Relaxed crystal structures

Gd2MgGe2 (P4/mbm), relaxed in PBE:
{"group": "P4/mbm", "cell": {"a": 7.35, "c": 4.292}, "sites": [["Gd", "4g", 0.1773, 0.6773, 0], ["Mg", "2b", 0, 0, 0.5], ["Ge", "4h", 0.3773, 0.8773, 0.5]]}

GdMgAg2 (Fm-3m), relaxed in PBE:
{"group": "Fm-3m", "cell": {"a": 7.07}, "sites": [["Gd", "4a", 0, 0, 0], ["Mg", "4b", 0.5, 0.5, 0.5], ["Ag", "8c", 0.25, 0.25, 0.25]]}

GdMgCu2 (Fm-3m), relaxed in PBE:
{"group": "Fm-3m", "cell": {"a": 6.705}, "sites": [["Gd", "4a", 0, 0, 0], ["Mg", "4b", 0.5, 0.5, 0.5], ["Cu", "8c", 0.25, 0.25, 0.25]]}

LaMgCu2 (Fm-3m), no spin, relaxed in PBE:
{"group": "Fm-3m", "cell": {"a": 6.916}, "sites": [["La", "4a", 0, 0, 0], ["Mg", "4b", 0.5, 0.5, 0.5], ["Cu", "8c", 0.25, 0.25, 0.25]]}

Gd4Mg3Ag9 (Pm-3m), relaxed in PBE:
{"group": "Pm-3m", "cell": {"a": 7.051}, "sites": [["Ag", "1a", 0, 0, 0], ["Mg", "3c", 0, 0.5, 0.5], ["Gd", "1b", 0.5, 0.5, 0.5], ["Gd", "3d", 0.5, 0, 0], ["Ag", "8g", 0.251, 0.251, 0.251]]}

Gd4Mg5Ag7 (P-43m), relaxed in PBE:
{"group": "P-43m", "cell": {"a": 7.098}, "sites": [["Mg", "1a", 0, 0, 0], ["Ag", "1b", 0.5, 0.5, 0.5], ["Ag", "3c", 0, 0.5, 0.5], ["Ag", "3d", 0.5, 0, 0], ["Gd", "4e", 0.2547, 0.2547, 0.2547], ["Mg", "4e", 0.7479, 0.7479, 0.7479]]}

GdMgPd2 (Fm-3m), relaxed in PBE:
{"group": "Fm-3m", "cell": {"a": 6.81}, "sites": [["Gd", "4a", 0, 0, 0], ["Mg", "4b", 0.5, 0.5, 0.5], ["Pd", "8c", 0.25, 0.25, 0.25]]}

MgAgGe (F-43m), no spin, relaxed in PBE:
{"group": "F-43m", "cell": {"a": 6.288}, "sites": [["Ge", "4a", 0, 0, 0], ["Mg", "4b", 0.5, 0.5, 0.5], ["Ag", "4c", 0.25, 0.25, 0.25]]}

Gd4Mg3Au9 (Pm-3m), relaxed in PBE:
{"group": "Pm-3m", "cell": {"a": 6.987}, "sites": [["Au", "1a", 0, 0, 0], ["Mg", "3c", 0, 0.5, 0.5], ["Gd", "1b", 0.5, 0.5, 0.5], ["Gd", "3d", 0.5, 0, 0], ["Au", "8g", 0.254, 0.254, 0.254]]}
